Relaxed structures from a DFT study of the coincidence interface of tetragonal MoSi2(110) with β-Si3N4(0001)

They can include metastable forms and reference structures, such as a clean host or a free molecule. Learned potentials proposed many of the starting structures, and made any amorphous part.

A slab (Mo15N32Si54), relaxed in r2SCAN with the first 14 atoms held:
101
Lattice="6.7653 3.9183 0 -6.7868 3.9183 0 0 0 31.8468" pbc="T T F"
N 2.023 1.417 24.394
Si -1.196 2.495 24.394
Si -4.035 3.702 24.394
N -2.269 3.918 24.394
N 4.524 4.968 24.394
N 0.197 5.371 24.394
Si -1.578 5.558 24.394
Si 1.556 2.278 25.847
N -0.219 2.466 25.847
N -4.546 2.869 25.847
N 2.248 3.918 25.847
Si 4.013 4.135 25.847
Si 1.174 5.342 25.847
N -2.044 6.42 25.847
Si -2.286 2.705 4.598
Si 2.234 2.704 4.596
Si -4.608 3.974 4.603
Si -0.091 3.976 4.606
Si 4.426 3.973 4.601
Si -0.037 6.622 4.6
Mo -0.054 1.38 4.685
Mo -2.324 5.299 4.692
Mo 2.196 5.297 4.693
Si -1.165 0.738 6.832
Si -3.461 2.025 6.837
Si 1.058 2.023 6.828
Si -3.435 4.654 6.843
Si 1.086 4.657 6.844
Si -1.212 5.94 6.836
Mo -5.707 3.339 6.876
Mo -1.188 3.338 6.879
Mo 3.327 3.338 6.881
Mo -0.051 1.384 9.116
Si -2.323 2.694 9.13
Si 2.212 2.688 9.127
Si -4.583 3.984 9.13
Si -0.06 3.995 9.094
Si 4.441 3.985 9.097
Mo -2.325 5.288 9.144
Mo 2.187 5.307 9.136
Si -0.071 6.613 9.117
Si -1.235 0.754 11.286
Mo -1.16 3.331 11.321
Mo 3.306 3.34 11.341
Mo -5.747 3.354 11.345
Si 1.041 2.08 11.355
Si -3.459 4.61 11.411
Si 1.094 4.627 11.357
Si -1.227 5.998 11.398
Si -3.389 2.021 11.498
Si 6.581 3.999 13.489
Mo 0.001 5.355 13.532
Mo 2.044 1.422 13.591
Si -4.77 2.754 13.644
Si -0.067 2.762 13.631
Mo -2.465 3.492 13.65
Si 2.193 3.959 13.576
Si -2.405 6.23 13.613
Si 4.245 4.911 14.209
N 2.033 1.403 15.781
Si -4.057 3.798 15.822
N -2.304 3.958 15.811
N 0.076 5.334 15.774
Si -1.586 5.592 15.818
Si -1.207 2.568 15.865
N 4.625 5.039 15.905
Si 1.561 2.318 17.141
N 2.249 3.946 17.061
Si 1.151 5.338 17.109
N -0.187 2.546 17.241
N -4.561 2.849 17.172
Si 3.99 4.134 17.223
N -2.091 6.447 17.236
N 2.014 1.442 18.611
Si -4.051 3.74 18.622
N -2.283 3.927 18.595
N 0.205 5.37 18.609
Si -1.555 5.55 18.646
Si -1.226 2.504 18.66
N 4.509 4.979 18.66
N 2.247 3.922 20.043
Si 1.534 2.301 20.065
N -0.231 2.475 20.079
N -4.552 2.888 20.053
Si 4.008 4.111 20.091
Si 1.197 5.352 20.055
N -2.035 6.417 20.076
N 2.019 1.435 21.507
Si -1.23 2.49 21.517
Si -4.033 3.738 21.501
N -2.272 3.92 21.49
N 4.509 4.962 21.526
N 0.214 5.361 21.505
Si -1.551 5.537 21.511
N -0.23 2.469 22.929
N -4.542 2.882 22.921
N -2.037 6.41 22.927
Si 1.525 2.3 22.961
N 2.247 3.917 22.98
Si 4.01 4.093 22.969
Si 1.209 5.356 22.958

A slab (Mo12N32Si48), relaxed in r2SCAN with the first 14 atoms held:
92
Lattice="6.7653 3.9183 0 -6.7868 3.9183 0 0 0 31.8468" pbc="T T F"
Si 1.556 2.278 24.394
N -0.219 2.466 24.394
N -4.546 2.869 24.394
N 2.248 3.918 24.394
Si 4.013 4.135 24.394
Si 1.174 5.342 24.394
N -2.044 6.42 24.394
N 2.023 1.417 25.847
Si -1.196 2.495 25.847
Si -4.035 3.702 25.847
N -2.269 3.918 25.847
N 4.524 4.968 25.847
N 0.197 5.371 25.847
Si -1.578 5.558 25.847
Si -1.154 1.889 6.709
Si -5.626 4.535 6.722
Si -1.107 4.533 6.717
Si 3.41 4.535 6.722
Si -3.428 5.809 6.708
Si 1.09 5.807 6.704
Mo -3.389 3.216 6.78
Mo 1.127 3.212 6.787
Mo -1.14 7.13 6.782
Si -2.259 6.485 8.945
Si 2.259 6.485 8.94
Si 0.016 2.571 8.96
Si -2.271 3.861 8.968
Si 2.243 3.86 8.971
Mo -4.52 5.177 8.956
Mo -0.001 5.178 8.952
Mo 4.514 5.174 8.951
Si -0.027 7.779 8.973
Mo -3.383 3.226 11.15
Si -1.124 1.914 11.242
Mo 1.133 3.227 11.159
Si -1.122 4.514 11.236
Si 3.383 4.519 11.249
Mo -1.134 7.126 11.171
Si -5.652 4.538 11.252
Si -3.396 5.837 11.27
Si 1.137 5.825 11.264
Mo 2.2 1.284 13.413
Si -2.278 3.878 13.379
Mo 0.03 5.144 13.412
Mo 4.448 5.162 13.383
Si 0.003 7.645 13.397
Si 2.311 3.861 13.736
Si -2.221 6.325 14.035
Si -4.359 2.799 14.127
Si -0.2 2.138 14.154
N 2.274 3.914 15.7
Si 4.079 4.278 15.749
Si 1.705 2.197 15.781
N -0.045 2.486 15.85
Si 1.059 5.287 15.789
N -2.132 6.527 15.808
N -4.614 2.722 15.87
N -2.268 3.914 17.039
Si -1.176 2.535 17.174
Si -4.013 3.667 17.176
N 4.552 5.034 17.233
N 0.129 5.321 17.246
Si -1.617 5.552 17.151
N 2.097 1.374 17.251
Si 1.551 2.288 18.637
N -0.211 2.491 18.638
N -4.531 2.857 18.643
N 2.255 3.919 18.566
Si 4.021 4.119 18.625
Si 1.191 5.343 18.636
N -2.054 6.413 18.623
N -2.268 3.92 20.041
N 2.016 1.424 20.077
Si -1.217 2.489 20.069
Si -4.031 3.728 20.072
N 4.528 4.956 20.069
N 0.21 5.371 20.075
Si -1.556 5.544 20.062
Si 1.531 2.301 21.509
N -0.234 2.478 21.518
N -4.53 2.879 21.519
N 2.25 3.919 21.491
Si 4.011 4.101 21.504
Si 1.208 5.352 21.508
N -2.04 6.403 21.512
N 2.016 1.428 22.93
N 4.519 4.956 22.928
N 0.211 5.369 22.93
Si -1.233 2.48 22.959
Si -4.032 3.745 22.96
N -2.269 3.92 22.985
Si -1.544 5.537 22.957

A slab (Mo12N32Si48), relaxed in r2SCAN with the first 14 atoms held:
92
Lattice="6.7653 3.9183 0 -6.7868 3.9183 0 0 0 31.8468" pbc="T T F"
Si 1.556 2.278 24.394
N -0.219 2.466 24.394
N -4.546 2.869 24.394
N 2.248 3.918 24.394
Si 4.013 4.135 24.394
Si 1.174 5.342 24.394
N -2.044 6.42 24.394
N 2.023 1.417 25.847
Si -1.196 2.495 25.847
Si -4.035 3.702 25.847
N -2.269 3.918 25.847
N 4.524 4.968 25.847
N 0.197 5.371 25.847
Si -1.578 5.558 25.847
Si -0.961 1.955 6.889
Si -3.28 3.223 6.9
Si 1.234 3.226 6.894
Si -3.227 5.873 6.885
Si 1.29 5.871 6.896
Si -1.034 7.144 6.887
Mo -5.512 4.544 6.977
Mo 3.52 4.55 6.986
Mo -0.998 4.552 6.988
Si -2.138 1.273 9.133
Si -6.627 3.903 9.121
Si -2.107 3.904 9.138
Si 2.408 3.907 9.129
Si -4.401 5.192 9.114
Si 0.118 5.194 9.131
Mo -4.377 2.586 9.182
Mo 0.14 2.586 9.169
Mo -2.136 6.514 9.174
Si -0.988 1.934 11.408
Si 1.25 3.241 11.396
Si -3.264 3.251 11.413
Mo -0.986 4.544 11.41
Mo -5.509 4.565 11.404
Si -3.247 5.86 11.415
Si -1.02 7.14 11.383
Mo 3.519 4.553 11.477
Si 1.272 5.865 11.475
Si -6.695 3.878 13.502
Mo 0.084 2.534 13.631
Si -2.13 3.903 13.614
Si -4.399 5.227 13.631
Si -2.158 1.305 13.739
Mo -4.397 2.7 13.688
Si 2.307 3.893 13.705
Mo -2.112 6.459 13.654
Si 0.093 5.173 13.762
N 2.269 3.909 15.647
Si 1.503 2.278 15.839
N -0.15 2.53 15.821
N -4.576 2.752 15.822
Si 4.05 4.138 15.831
Si 1.138 5.34 15.848
N -2.106 6.487 15.816
Si -4.024 3.68 17.149
N -2.283 3.922 17.064
N 2.046 1.384 17.2
Si -1.208 2.528 17.152
N 4.519 5.016 17.231
Si -1.602 5.547 17.153
N 0.15 5.331 17.253
Si 1.521 2.285 18.632
N -0.236 2.477 18.627
N -4.535 2.87 18.631
N 2.243 3.911 18.551
Si 4.013 4.102 18.641
N -2.053 6.404 18.631
Si 1.194 5.352 18.651
N -2.271 3.918 20.046
N 2.009 1.423 20.062
Si -1.227 2.486 20.069
Si -4.032 3.729 20.069
N 4.516 4.953 20.07
N 0.209 5.369 20.079
Si -1.558 5.539 20.07
Si 1.527 2.298 21.505
N -0.238 2.473 21.512
N -4.532 2.88 21.514
N 2.247 3.916 21.483
Si 4.008 4.097 21.51
Si 1.208 5.351 21.513
N -2.043 6.401 21.514
N 2.014 1.427 22.924
N 4.517 4.956 22.926
N 0.21 5.368 22.929
Si -1.233 2.48 22.962
Si -4.033 3.743 22.962
N -2.269 3.919 22.982
Si -1.546 5.536 22.963

A slab (Mo12N32Si48), relaxed in r2SCAN with the first 14 atoms held:
92
Lattice="6.7653 3.9183 0 -6.7868 3.9183 0 0 0 31.8468" pbc="T T F"
Si 1.556 2.278 24.394
N -0.219 2.466 24.394
N -4.546 2.869 24.394
N 2.248 3.918 24.394
Si 4.013 4.135 24.394
Si 1.174 5.342 24.394
N -2.044 6.42 24.394
N 2.023 1.417 25.847
Si -1.196 2.495 25.847
Si -4.035 3.702 25.847
N -2.269 3.918 25.847
N 4.524 4.968 25.847
N 0.197 5.371 25.847
Si -1.578 5.558 25.847
Si -0.942 2.052 6.789
Mo -3.176 3.375 6.841
Si -5.415 4.7 6.78
Si -0.895 4.695 6.771
Si 3.621 4.696 6.801
Si -3.218 5.972 6.773
Si 1.301 5.968 6.765
Mo -0.931 7.296 6.845
Mo 1.338 3.374 6.855
Mo -2.043 1.415 9.031
Si -4.294 2.728 8.994
Si 0.228 2.732 9.029
Si -6.579 4.023 9.034
Si -2.063 4.02 9.028
Si 2.455 4.02 9.048
Mo -4.307 5.336 9.018
Mo 0.208 5.339 9.01
Si -2.047 6.648 9.006
Mo -3.17 3.364 11.222
Mo 1.343 3.382 11.247
Mo -0.928 7.302 11.227
Si -0.911 2.06 11.325
Si 3.604 2.088 11.305
Si -5.421 4.687 11.313
Si -0.929 4.683 11.271
Si 1.353 5.994 11.268
Si 3.604 4.683 11.406
Si -2.124 4.043 13.424
Mo 0.215 5.334 13.384
Mo 2.442 1.429 13.457
Si -6.563 3.972 13.453
Mo -2.033 1.363 13.586
Si 2.379 4.032 13.74
Si 0.019 2.812 13.922
Si -4.314 2.866 14.133
Si -1.864 6.5 14.117
N -0.152 2.396 15.705
N 2.225 3.898 15.737
Si 1.626 2.148 15.753
Si 3.983 4.209 15.835
Si 1.043 5.309 15.761
N -4.576 2.713 15.873
N -2.148 6.513 15.861
N -2.273 3.911 17.048
Si -1.197 2.516 17.121
N 2.049 1.362 17.237
Si -4.017 3.667 17.183
N 0.133 5.325 17.239
Si -1.609 5.538 17.183
N 4.521 5.025 17.252
Si 1.534 2.281 18.628
N -0.227 2.482 18.598
N -4.535 2.853 18.647
N 2.246 3.909 18.578
Si 1.188 5.338 18.634
N -2.063 6.403 18.643
Si 4.009 4.108 18.65
N -2.273 3.916 20.042
N 2.005 1.42 20.071
Si -1.221 2.488 20.051
Si -4.037 3.725 20.074
N 4.527 4.954 20.077
N 0.207 5.364 20.076
Si -1.558 5.537 20.075
Si 1.529 2.299 21.504
N -0.236 2.479 21.504
N -4.533 2.877 21.521
N 2.25 3.916 21.493
Si 4.011 4.099 21.511
Si 1.207 5.348 21.509
N -2.042 6.401 21.519
N 2.013 1.428 22.928
N 4.521 4.956 22.93
N 0.211 5.366 22.93
Si -1.231 2.481 22.954
Si -4.033 3.744 22.961
N -2.269 3.919 22.984
Si -1.544 5.535 22.962

A slab (Mo10N32Si44), relaxed in r2SCAN with the first 14 atoms held:
86
Lattice="6.7653 3.9183 0 -6.7868 3.9183 0 0 0 31.8468" pbc="T T F"
Si 1.556 2.278 24.394
N -0.219 2.466 24.394
N -4.546 2.869 24.394
N 2.248 3.918 24.394
Si 4.013 4.135 24.394
Si 1.174 5.342 24.394
N -2.044 6.42 24.394
N 2.023 1.417 25.847
Si -1.196 2.495 25.847
Si -4.035 3.702 25.847
N -2.269 3.918 25.847
N 4.524 4.968 25.847
N 0.197 5.371 25.847
Si -1.578 5.558 25.847
Si 0.494 2.399 7.738
Si 2.702 3.675 7.736
Mo -1.773 1.081 7.845
Si -4.017 2.395 7.773
Si -6.327 3.675 7.762
Si -1.81 3.679 7.764
Mo -4.052 4.988 7.827
Mo 0.466 5.002 7.848
Si -1.76 6.321 7.768
Si -0.666 1.732 10.013
Mo -2.918 3.049 10.019
Mo 1.608 3.026 9.985
Si -5.161 4.352 10.007
Si -0.639 4.356 10.026
Si 3.869 4.353 9.979
Si -2.935 5.631 9.979
Si 1.57 5.642 10.017
Mo -0.674 6.956 10.036
Si -3.986 2.385 12.25
Si 0.491 2.443 12.223
Si 2.696 3.682 12.205
Mo -4.079 5 12.222
Mo 0.484 5.005 12.235
Si -1.849 6.296 12.248
Mo -1.747 1.126 12.262
Si -6.244 3.648 12.271
Si -1.814 3.71 12.309
Mo -0.793 6.844 14.357
Si -0.938 1.394 14.544
Si -5.24 4.041 14.481
N 2.212 3.932 15.564
Si 1.114 5.417 15.621
Si 1.514 2.278 15.741
N -4.604 2.945 15.736
N -0.258 2.433 15.774
Si 3.963 4.087 15.818
N -2.085 6.45 15.864
N -2.285 3.933 17.129
N 2.04 1.464 17.206
Si -1.261 2.52 17.203
Si -4.031 3.756 17.17
N 4.445 5.016 17.223
N 0.203 5.328 17.165
Si -1.555 5.527 17.202
Si 1.521 2.312 18.639
N -0.247 2.481 18.628
N -4.548 2.895 18.609
N 2.244 3.922 18.592
Si 1.202 5.357 18.603
N -2.029 6.413 18.648
Si 4.001 4.1 18.652
N 2.003 1.431 20.063
Si -1.233 2.494 20.082
Si -4.039 3.738 20.066
N -2.275 3.925 20.061
N 4.516 4.96 20.074
N 0.216 5.37 20.051
Si -1.548 5.544 20.084
Si 1.528 2.302 21.509
N -0.237 2.48 21.516
N -4.535 2.881 21.507
N 2.249 3.917 21.492
Si 4.008 4.101 21.514
Si 1.208 5.35 21.498
N -2.038 6.407 21.521
N 2.013 1.426 22.924
N 4.517 4.96 22.929
N 0.212 5.368 22.921
Si -1.233 2.483 22.965
Si -4.034 3.742 22.96
N -2.271 3.92 22.984
Si -1.543 5.536 22.966

A slab (Mo15N32Si54), relaxed in r2SCAN with the first 14 atoms held:
101
Lattice="6.7653 3.9183 0 -6.7868 3.9183 0 0 0 31.8468" pbc="T T F"
Si 1.556 2.278 24.394
N -0.219 2.466 24.394
N -4.546 2.869 24.394
N 2.248 3.918 24.394
Si 4.013 4.135 24.394
Si 1.174 5.342 24.394
N -2.044 6.42 24.394
N 2.023 1.417 25.847
Si -1.196 2.495 25.847
Si -4.035 3.702 25.847
N -2.269 3.918 25.847
N 4.524 4.968 25.847
N 0.197 5.371 25.847
Si -1.578 5.558 25.847
Si -2.423 2.201 4.438
Si -0.23 3.473 4.441
Mo -0.19 0.877 4.538
Si 2.092 2.202 4.451
Si -4.748 3.474 4.455
Si 4.29 3.473 4.458
Mo -2.463 4.796 4.535
Mo 2.054 4.798 4.526
Si -0.179 6.121 4.456
Si 0.925 1.522 6.692
Mo -1.329 2.835 6.711
Mo 3.189 2.841 6.721
Si -3.577 4.153 6.686
Si 0.944 4.152 6.677
Si 5.463 4.151 6.696
Si -1.351 5.443 6.69
Si 3.167 5.439 6.673
Mo 0.92 6.753 6.727
Si -2.456 2.178 8.944
Si -0.203 3.483 8.924
Mo -0.169 0.863 8.98
Si 2.071 2.19 9.007
Si -4.732 3.481 8.984
Si 4.32 3.482 8.976
Mo -2.483 4.798 8.959
Mo 2.056 4.793 8.957
Si -0.186 6.111 9.001
Mo -1.38 2.858 11.067
Mo 3.252 2.865 11.195
Si -3.602 4.141 11.221
Si 0.89 4.103 11.169
Si 5.477 4.137 11.222
Si -1.337 5.43 11.176
Si 3.159 5.439 11.216
Si 0.881 1.659 11.297
Mo 0.927 6.646 11.318
Si -2.182 3.797 13.283
Mo 4.481 5.023 13.352
Mo -4.657 5.065 13.363
Si -0.084 7.769 13.439
Mo 2.067 4.264 13.468
Si -0.116 5.434 13.628
Si -2.524 6.307 14.01
Si -0.161 2.24 14.141
Si -4.174 2.779 14.226
Si 1.725 2.168 15.747
N 2.253 3.904 15.706
Si 4.067 4.244 15.731
N -2.165 6.485 15.777
N -0.027 2.463 15.856
N -4.526 2.705 15.928
Si 1.178 5.28 15.856
N -2.244 3.901 17.048
Si -1.619 5.548 17.131
Si -1.157 2.506 17.161
Si -3.984 3.687 17.225
N 4.561 5.006 17.212
N 0.143 5.34 17.215
N 2.11 1.377 17.251
Si 1.553 2.287 18.633
N -0.208 2.481 18.635
N 2.256 3.921 18.563
Si 4.027 4.112 18.617
Si 1.198 5.344 18.644
N -2.045 6.405 18.61
N -4.526 2.86 18.665
N -2.267 3.918 20.041
N 2.021 1.428 20.078
Si -1.215 2.486 20.067
Si -4.029 3.732 20.091
N 4.53 4.952 20.06
N 0.209 5.37 20.069
Si -1.557 5.541 20.058
Si 1.531 2.303 21.51
N -0.234 2.478 21.515
N -4.532 2.88 21.526
N 2.25 3.921 21.486
Si 4.012 4.101 21.501
Si 1.208 5.351 21.51
N -2.04 6.403 21.506
N 2.017 1.43 22.929
N 4.519 4.955 22.924
N 0.21 5.369 22.927
Si -1.232 2.48 22.96
Si -4.032 3.746 22.967
N -2.269 3.92 22.982
Si -1.546 5.538 22.958

A slab (Mo14N32Si52), relaxed in r2SCAN with the first 14 atoms held:
98
Lattice="6.7653 3.9183 0 -6.7868 3.9183 0 0 0 31.8468" pbc="T T F"
N 2.023 1.417 24.394
Si -1.196 2.495 24.394
Si -4.035 3.702 24.394
N -2.269 3.918 24.394
N 4.524 4.968 24.394
N 0.197 5.371 24.394
Si -1.578 5.558 24.394
Si 1.556 2.278 25.847
N -0.219 2.466 25.847
N -4.546 2.869 25.847
N 2.248 3.918 25.847
Si 4.013 4.135 25.847
Si 1.174 5.342 25.847
N -2.044 6.42 25.847
Si -1.448 1.482 5.374
Si -5.915 4.129 5.386
Si -1.395 4.132 5.377
Si 3.123 4.129 5.374
Si -3.718 5.401 5.378
Si 0.799 5.402 5.373
Mo -3.682 2.806 5.453
Mo 0.838 2.807 5.453
Mo -1.432 6.725 5.463
Si -0.273 2.164 7.602
Si 1.95 3.448 7.607
Si -2.57 3.454 7.605
Mo -4.815 4.764 7.646
Mo -0.298 4.765 7.645
Mo 4.22 4.769 7.643
Si -2.547 6.078 7.616
Si 1.972 6.083 7.607
Si -0.322 7.367 7.626
Si -1.42 1.499 9.878
Mo -3.685 2.808 9.883
Mo 0.846 2.803 9.88
Si -5.938 4.13 9.91
Si -1.429 4.117 9.885
Si 3.109 4.111 9.886
Si -3.69 5.42 9.946
Si 0.826 5.414 9.894
Mo -1.443 6.726 9.906
Si -0.335 2.212 12.112
Si -2.53 3.454 12.126
Si 1.963 3.505 12.083
Mo -0.26 4.74 12.066
Mo 4.219 4.795 12.129
Si 2.015 6.088 12.102
Si -0.354 7.417 12.114
Mo -4.865 4.805 12.16
Si -2.528 5.92 12.302
Mo 0.829 6.647 14.155
Mo 2.948 2.761 14.27
Si 5.251 3.782 14.303
Si 0.758 4.122 14.288
Si 3.064 5.242 14.278
Si 0.822 1.318 14.449
N -2.289 3.875 15.598
Si -1.136 2.515 15.706
Si -4.086 3.647 15.698
N 4.489 5.019 15.699
Si -1.644 5.552 15.671
N 2.077 1.426 15.813
N 0.13 5.18 15.767
N 2.272 3.916 17.076
Si 1.545 2.301 17.222
N -0.211 2.468 17.206
N -4.551 2.853 17.214
Si 4.028 4.108 17.18
Si 1.191 5.336 17.179
N -2.01 6.424 17.18
N 2.029 1.434 18.645
Si -1.226 2.492 18.632
Si -4.031 3.729 18.633
N -2.27 3.922 18.572
N 4.518 4.96 18.616
N 0.221 5.343 18.628
Si -1.54 5.536 18.621
N 2.254 3.916 20.037
Si 1.532 2.297 20.09
N -0.234 2.466 20.062
N -4.539 2.883 20.066
Si 4.017 4.099 20.073
Si 1.211 5.35 20.079
N -2.022 6.41 20.051
N 2.02 1.433 21.518
Si -1.23 2.487 21.509
Si -4.028 3.737 21.511
N -2.269 3.921 21.48
N 4.512 4.956 21.506
N 0.217 5.359 21.51
Si -1.548 5.537 21.504
N -0.232 2.468 22.921
N -4.539 2.879 22.922
N -2.034 6.411 22.917
Si 1.524 2.3 22.971
N 2.249 3.918 22.974
Si 4.013 4.095 22.966
Si 1.21 5.356 22.968

A slab (Mo11N32Si46), relaxed in r2SCAN with the first 14 atoms held:
89
Lattice="6.7653 3.9183 0 -6.7868 3.9183 0 0 0 31.8468" pbc="T T F"
N 2.023 1.417 24.394
Si -1.196 2.495 24.394
Si -4.035 3.702 24.394
N -2.269 3.918 24.394
N 4.524 4.968 24.394
N 0.197 5.371 24.394
Si -1.578 5.558 24.394
Si 1.556 2.278 25.847
N -0.219 2.466 25.847
N -4.546 2.869 25.847
N 2.248 3.918 25.847
Si 4.013 4.135 25.847
Si 1.174 5.342 25.847
N -2.044 6.42 25.847
Si -0.25 0.451 7.585
Si -4.719 3.096 7.589
Si -0.202 3.1 7.603
Si 4.32 3.096 7.581
Si -2.514 4.371 7.589
Si 1.997 4.374 7.604
Mo -2.484 1.773 7.659
Mo 2.03 1.782 7.652
Mo -0.228 5.691 7.679
Si 0.917 1.127 9.81
Si -1.364 2.427 9.832
Si 3.145 2.421 9.817
Mo -3.618 3.749 9.833
Mo 5.413 3.738 9.846
Si -1.339 5.05 9.842
Si 3.168 5.055 9.828
Mo 0.897 3.721 9.868
Si 0.882 6.338 9.852
Mo -2.511 1.75 12.029
Si -0.246 0.503 12.091
Mo 2.038 1.744 12.112
Si 4.326 2.99 12.084
Si -4.703 3.102 12.075
Si -2.51 4.334 12.09
Si 2.026 4.38 12.071
Mo -0.17 5.736 12.106
Si -0.277 3.133 12.234
Mo 5.325 3.765 14.199
Si 0.682 1.362 14.3
Si 3.013 2.55 14.258
Mo 0.929 3.881 14.311
Si 3.191 5.086 14.282
Si 0.721 6.435 14.441
N -2.293 3.955 15.599
N 2.087 1.412 15.704
Si -1.16 2.559 15.674
Si -4.048 3.639 15.707
Si -1.598 5.619 15.7
N 4.39 5.136 15.772
N 0.178 5.308 15.819
N 2.233 3.895 17.069
Si 1.527 2.274 17.179
N -0.232 2.432 17.185
N -4.547 2.858 17.208
Si 4.003 4.124 17.178
Si 1.202 5.336 17.226
N -2.053 6.434 17.212
N 2.019 1.424 18.617
Si -1.235 2.475 18.622
Si -4.026 3.729 18.632
N -2.267 3.918 18.572
N 4.49 4.959 18.628
N 0.21 5.351 18.647
Si -1.556 5.542 18.633
N 2.244 3.911 20.037
Si 1.524 2.291 20.073
N -0.24 2.455 20.052
N -4.541 2.881 20.063
Si 4.007 4.096 20.08
Si 1.205 5.348 20.092
N -2.033 6.407 20.065
N 2.017 1.431 21.507
Si -1.231 2.483 21.505
Si -4.029 3.736 21.509
N -2.269 3.917 21.481
N 4.507 4.955 21.51
N 0.214 5.358 21.519
Si -1.552 5.534 21.512
N -0.232 2.465 22.918
N -4.54 2.879 22.921
N -2.037 6.409 22.922
Si 1.523 2.298 22.966
N 2.248 3.916 22.974
Si 4.011 4.094 22.968
Si 1.211 5.355 22.972

A slab (Mo11N32Si46), relaxed in r2SCAN with the first 14 atoms held:
89
Lattice="6.7653 3.9183 0 -6.7868 3.9183 0 0 0 31.8468" pbc="T T F"
Si 1.556 2.278 24.394
N -0.219 2.466 24.394
N -4.546 2.869 24.394
N 2.248 3.918 24.394
Si 4.013 4.135 24.394
Si 1.174 5.342 24.394
N -2.044 6.42 24.394
N 2.023 1.417 25.847
Si -1.196 2.495 25.847
Si -4.035 3.702 25.847
N -2.269 3.918 25.847
N 4.524 4.968 25.847
N 0.197 5.371 25.847
Si -1.578 5.558 25.847
Si -0.706 0.496 7.247
Si 1.49 1.769 7.237
Si -3.027 1.77 7.25
Mo -5.262 3.087 7.327
Mo -0.745 3.088 7.345
Mo 3.776 3.089 7.314
Si -2.978 4.409 7.26
Si 1.539 4.407 7.254
Si -0.779 5.681 7.252
Mo 0.405 1.132 9.505
Si -1.863 2.448 9.509
Si 2.657 2.439 9.473
Si -4.148 3.734 9.497
Si 0.368 3.734 9.513
Si 4.884 3.744 9.466
Mo -1.887 5.057 9.517
Mo 2.64 5.055 9.511
Si 0.393 6.36 9.492
Si -0.674 0.491 11.673
Mo 3.798 3.103 11.674
Si -3.039 1.779 11.788
Si 1.543 1.825 11.818
Mo -5.256 3.044 11.788
Mo -0.77 3.118 11.773
Si -3.054 4.39 11.817
Si 1.543 4.379 11.754
Si -0.757 5.67 11.779
Si 4.885 4.13 13.732
Mo 0.407 1.167 13.89
Mo -2.153 5.378 13.944
Si 0.144 6.459 13.895
Si -4.196 3.781 14.193
Si -1.027 3.287 14.283
N -0.246 2.531 15.714
N 2.168 3.98 15.685
Si 1.224 5.473 15.736
Si 1.567 2.337 15.763
N -4.384 2.874 15.755
Si 3.922 4.045 15.804
N -2.318 6.318 15.86
N 1.994 1.429 17.2
Si -1.256 2.465 17.188
Si -3.995 3.755 17.19
N -2.243 3.908 17.186
N 4.508 4.943 17.191
N 0.198 5.438 17.165
Si -1.578 5.534 17.193
Si 1.519 2.302 18.636
N -0.244 2.463 18.615
N -4.528 2.891 18.62
N 2.236 3.924 18.591
Si 4.004 4.09 18.644
Si 1.198 5.372 18.615
N -2.046 6.401 18.652
N 2.007 1.429 20.063
Si -1.232 2.488 20.075
Si -4.032 3.737 20.076
N -2.271 3.921 20.073
N 4.516 4.956 20.065
N 0.213 5.373 20.055
Si -1.553 5.54 20.086
Si 1.53 2.301 21.508
N -0.236 2.477 21.51
N -4.535 2.88 21.511
N 2.249 3.917 21.491
Si 4.008 4.101 21.511
Si 1.208 5.349 21.502
N -2.039 6.406 21.521
N 2.014 1.426 22.924
N 4.518 4.959 22.926
N 0.211 5.367 22.922
Si -1.232 2.483 22.963
Si -4.033 3.742 22.963
N -2.27 3.92 22.986
Si -1.544 5.536 22.967

A slab (Mo11N32Si46), relaxed in r2SCAN with the first 14 atoms held:
89
Lattice="6.7653 3.9183 0 -6.7868 3.9183 0 0 0 31.8468" pbc="T T F"
Si 1.556 2.278 24.394
N -0.219 2.466 24.394
N -4.546 2.869 24.394
N 2.248 3.918 24.394
Si 4.013 4.135 24.394
Si 1.174 5.342 24.394
N -2.044 6.42 24.394
N 2.023 1.417 25.847
Si -1.196 2.495 25.847
Si -4.035 3.702 25.847
N -2.269 3.918 25.847
N 4.524 4.968 25.847
N 0.197 5.371 25.847
Si -1.578 5.558 25.847
Si -0.607 0.566 7.31
Si -2.923 1.838 7.304
Si 1.595 1.838 7.297
Si -2.876 4.479 7.31
Si 1.647 4.478 7.314
Si -0.679 5.751 7.301
Mo -5.157 3.157 7.373
Mo -0.643 3.156 7.388
Mo 3.878 3.16 7.37
Si 2.76 2.513 9.541
Si -4.043 3.803 9.541
Si 0.476 3.803 9.549
Si 4.981 3.81 9.533
Si 0.493 6.43 9.531
Mo 0.51 1.2 9.558
Si -1.754 2.515 9.565
Mo -1.787 5.126 9.563
Mo 2.742 5.124 9.566
Si -0.587 0.527 11.716
Mo -5.161 3.115 11.819
Mo -0.637 3.18 11.77
Mo 3.906 3.16 11.758
Si 1.631 4.438 11.791
Si -0.668 5.712 11.823
Si -2.947 1.89 11.858
Si 1.641 1.891 11.916
Si -2.946 4.485 11.858
Si 4.754 4.591 13.748
Mo 0.451 1.169 13.947
Si 0.236 6.515 13.869
Mo -1.993 5.338 14.055
Si -1.327 2.975 14.213
Si -4.138 3.767 14.181
N -0.275 2.493 15.684
N 2.176 3.97 15.701
Si 1.226 5.45 15.738
Si 1.549 2.354 15.776
N -4.409 2.881 15.759
Si 3.937 4.035 15.789
N -2.257 6.318 15.835
N 2.004 1.442 17.203
Si -1.254 2.449 17.17
Si -4.004 3.758 17.19
N -2.245 3.904 17.163
N 4.508 4.927 17.191
N 0.206 5.427 17.17
Si -1.563 5.526 17.203
Si 1.519 2.305 18.641
N -0.246 2.461 18.606
N -4.529 2.893 18.621
N 2.237 3.924 18.6
Si 4.004 4.088 18.644
Si 1.204 5.37 18.621
N -2.046 6.396 18.648
N 2.007 1.429 20.065
Si -1.231 2.486 20.07
Si -4.032 3.738 20.078
N -2.27 3.919 20.066
N 4.518 4.953 20.064
N 0.213 5.373 20.056
Si -1.552 5.537 20.088
Si 1.529 2.301 21.51
N -0.236 2.477 21.506
N -4.534 2.88 21.511
N 2.249 3.917 21.492
Si 4.008 4.101 21.511
Si 1.208 5.349 21.504
N -2.04 6.405 21.52
N 2.014 1.426 22.924
N 4.519 4.959 22.924
N 0.211 5.367 22.922
Si -1.231 2.482 22.963
Si -4.033 3.742 22.964
N -2.27 3.92 22.983
Si -1.545 5.536 22.968
